Relaxed structures: Y6Ga2CN

In Y6Ga2CN, every Ga atom was replaced by Al, Sc or In. Each began in the structure of Y6Ga2CN, and the atoms and the lattice relaxed within its symmetry.

Y6Ga2CN (P4/mmm), relaxed in r2SCAN (VASP):
{"group": "P4/mmm", "cell": {"a": 4.795, "c": 9.593}, "sites": [["C", "1c", 0.5, 0.5, 0], ["Ga", "2g", 0, 0, 0.2545], ["N", "1d", 0.5, 0.5, 0.5], ["Y", "2e", 0, 0.5, 0.5], ["Y", "2f", 0, 0.5, 0], ["Y", "2h", 0.5, 0.5, 0.2513]]}

Y6Ga2CN (P4/mmm), relaxed in PBEsol (Quantum ESPRESSO):
{"group": "P4/mmm", "cell": {"a": 4.75, "c": 9.504}, "sites": [["C", "1c", 0.5, 0.5, 0], ["Ga", "2g", 0, 0, 0.2544], ["N", "1d", 0.5, 0.5, 0.5], ["Y", "2e", 0, 0.5, 0.5], ["Y", "2f", 0, 0.5, 0], ["Y", "2h", 0.5, 0.5, 0.2516]]}

Y6Ga2CN (P4/mmm), relaxed in OFR2 (VASP):
{"group": "P4/mmm", "cell": {"a": 4.762, "c": 9.527}, "sites": [["C", "1c", 0.5, 0.5, 0], ["Ga", "2g", 0, 0, 0.2548], ["N", "1d", 0.5, 0.5, 0.5], ["Y", "2e", 0, 0.5, 0.5], ["Y", "2f", 0, 0.5, 0], ["Y", "2h", 0.5, 0.5, 0.2517]]}

Y6Ga2CN (P4/mmm), relaxed in LDA (SIESTA):
{"group": "P4/mmm", "cell": {"a": 4.714, "c": 9.435}, "sites": [["C", "1c", 0.5, 0.5, 0], ["Ga", "2g", 0, 0, 0.2545], ["N", "1d", 0.5, 0.5, 0.5], ["Y", "2e", 0, 0.5, 0.5], ["Y", "2f", 0, 0.5, 0], ["Y", "2h", 0.5, 0.5, 0.2516]]}

Y6Al2CN (P4/mmm), relaxed in PBEsol (Quantum ESPRESSO):
{"group": "P4/mmm", "cell": {"a": 4.782, "c": 9.567}, "sites": [["Al", "2g", 0, 0, 0.2536], ["C", "1c", 0.5, 0.5, 0], ["N", "1d", 0.5, 0.5, 0.5], ["Y", "2e", 0, 0.5, 0.5], ["Y", "2f", 0, 0.5, 0], ["Y", "2h", 0.5, 0.5, 0.2517]]}

Y6Al2CN (P4/mmm), relaxed in OFR2 (VASP):
{"group": "P4/mmm", "cell": {"a": 4.796, "c": 9.591}, "sites": [["Al", "2g", 0, 0, 0.2537], ["C", "1c", 0.5, 0.5, 0], ["N", "1d", 0.5, 0.5, 0.5], ["Y", "2e", 0, 0.5, 0.5], ["Y", "2f", 0, 0.5, 0], ["Y", "2h", 0.5, 0.5, 0.2519]]}

Y6Al2CN (P4/mmm), relaxed in LDA (SIESTA):
{"group": "P4/mmm", "cell": {"a": 4.749, "c": 9.505}, "sites": [["Al", "2g", 0, 0, 0.2536], ["C", "1c", 0.5, 0.5, 0], ["N", "1d", 0.5, 0.5, 0.5], ["Y", "2e", 0, 0.5, 0.5], ["Y", "2f", 0, 0.5, 0], ["Y", "2h", 0.5, 0.5, 0.2517]]}

Y6Sc2CN (P4/mmm), relaxed in PBEsol (Quantum ESPRESSO):
{"group": "P4/mmm", "cell": {"a": 4.9, "c": 9.773}, "sites": [["C", "1c", 0.5, 0.5, 0], ["N", "1d", 0.5, 0.5, 0.5], ["Sc", "2g", 0, 0, 0.2507], ["Y", "2e", 0, 0.5, 0.5], ["Y", "2f", 0, 0.5, 0], ["Y", "2h", 0.5, 0.5, 0.2556]]}

Y6Sc2CN (P4/mmm), relaxed in OFR2 (VASP):
{"group": "P4/mmm", "cell": {"a": 4.936, "c": 9.827}, "sites": [["C", "1c", 0.5, 0.5, 0], ["N", "1d", 0.5, 0.5, 0.5], ["Sc", "2g", 0, 0, 0.2509], ["Y", "2e", 0, 0.5, 0.5], ["Y", "2f", 0, 0.5, 0], ["Y", "2h", 0.5, 0.5, 0.2557]]}

Y6Sc2CN (P4/mmm), relaxed in LDA (SIESTA):
{"group": "P4/mmm", "cell": {"a": 4.85, "c": 9.682}, "sites": [["C", "1c", 0.5, 0.5, 0], ["N", "1d", 0.5, 0.5, 0.5], ["Sc", "2g", 0, 0, 0.2508], ["Y", "2e", 0, 0.5, 0.5], ["Y", "2f", 0, 0.5, 0], ["Y", "2h", 0.5, 0.5, 0.2552]]}

Y6In2CN (P4/mmm), relaxed in PBEsol (Quantum ESPRESSO):
{"group": "P4/mmm", "cell": {"a": 4.814, "c": 9.631}, "sites": [["C", "1c", 0.5, 0.5, 0], ["In", "2g", 0, 0, 0.2527], ["N", "1d", 0.5, 0.5, 0.5], ["Y", "2e", 0, 0.5, 0.5], ["Y", "2f", 0, 0.5, 0], ["Y", "2h", 0.5, 0.5, 0.2515]]}

Y6In2CN (P4/mmm), relaxed in OFR2 (VASP):
{"group": "P4/mmm", "cell": {"a": 4.828, "c": 9.656}, "sites": [["C", "1c", 0.5, 0.5, 0], ["In", "2g", 0, 0, 0.2529], ["N", "1d", 0.5, 0.5, 0.5], ["Y", "2e", 0, 0.5, 0.5], ["Y", "2f", 0, 0.5, 0], ["Y", "2h", 0.5, 0.5, 0.2517]]}

Y6In2CN (P4/mmm), relaxed in LDA (SIESTA):
{"group": "P4/mmm", "cell": {"a": 4.775, "c": 9.556}, "sites": [["C", "1c", 0.5, 0.5, 0], ["In", "2g", 0, 0, 0.2529], ["N", "1d", 0.5, 0.5, 0.5], ["Y", "2e", 0, 0.5, 0.5], ["Y", "2f", 0, 0.5, 0], ["Y", "2h", 0.5, 0.5, 0.2515]]}

Y6Sc2CN (P4/mmm), held on the lattice of Y6Ga2CN, relaxed in r2SCAN (VASP):
{"group": "P4/mmm", "cell": {"a": 4.795, "c": 9.592}, "sites": [["C", "1c", 0.5, 0.5, 0], ["N", "1d", 0.5, 0.5, 0.5], ["Sc", "2g", 0, 0, 0.2493], ["Y", "2e", 0, 0.5, 0.5], ["Y", "2f", 0, 0.5, 0], ["Y", "2h", 0.5, 0.5, 0.255]]}

Y6Sc2CN (P4/mmm), held on the lattice of Y6Ga2CN, relaxed in PBEsol (Quantum ESPRESSO):
{"group": "P4/mmm", "cell": {"a": 4.75, "c": 9.504}, "sites": [["C", "1c", 0.5, 0.5, 0], ["N", "1d", 0.5, 0.5, 0.5], ["Sc", "2g", 0, 0, 0.2498], ["Y", "2e", 0, 0.5, 0.5], ["Y", "2f", 0, 0.5, 0], ["Y", "2h", 0.5, 0.5, 0.2549]]}

Y6Sc2CN (P4/mmm), held on the lattice of Y6Ga2CN, relaxed in OFR2 (VASP):
{"group": "P4/mmm", "cell": {"a": 4.762, "c": 9.527}, "sites": [["C", "1c", 0.5, 0.5, 0], ["N", "1d", 0.5, 0.5, 0.5], ["Sc", "2g", 0, 0, 0.2496], ["Y", "2e", 0, 0.5, 0.5], ["Y", "2f", 0, 0.5, 0], ["Y", "2h", 0.5, 0.5, 0.255]]}

Y6Sc2CN (P4/mmm), held on the lattice of Y6Ga2CN, relaxed in LDA (SIESTA):
{"group": "P4/mmm", "cell": {"a": 4.714, "c": 9.436}, "sites": [["C", "1c", 0.5, 0.5, 0], ["N", "1d", 0.5, 0.5, 0.5], ["Sc", "2g", 0, 0, 0.2499], ["Y", "2e", 0, 0.5, 0.5], ["Y", "2f", 0, 0.5, 0], ["Y", "2h", 0.5, 0.5, 0.2547]]}
